Relaxed crystal structures

TlLaO2Cl2 (P4mm), relaxed in r2SCAN+rVV10:
{"group": "P4mm", "cell": {"a": 4.129, "c": 6.401}, "sites": [["La", "1a", 0, 0, 0.193], ["Tl", "1b", 0.5, 0.5, 0.8455], ["O", "2c", 0.5, 0, 0.0029], ["Cl", "1b", 0.5, 0.5, 0.3942], ["Cl", "1a", 0, 0, 0.6411]]}

TlInO2Cl2 (Pmm2), relaxed in r2SCAN+rVV10:
{"group": "Pmm2", "cell": {"a": 4.128, "b": 3.601, "c": 8.117}, "sites": [["Tl", "1b", 0, 0.5, 0.137], ["In", "1c", 0.5, 0, 0.8812], ["O", "1a", 0, 0, 0.9536], ["O", "1d", 0.5, 0.5, 0.0446], ["Cl", "1a", 0, 0, 0.3659], ["Cl", "1d", 0.5, 0.5, 0.6612]]}

TlInO2Cl2 (Pmm2), relaxed in r2SCAN:
{"group": "Pmm2", "cell": {"a": 4.147, "b": 3.609, "c": 8.469}, "sites": [["Tl", "1b", 0, 0.5, 0.1305], ["In", "1c", 0.5, 0, 0.8854], ["O", "1a", 0, 0, 0.9552], ["O", "1d", 0.5, 0.5, 0.0418], ["Cl", "1a", 0, 0, 0.3509], ["Cl", "1d", 0.5, 0.5, 0.6739]]}
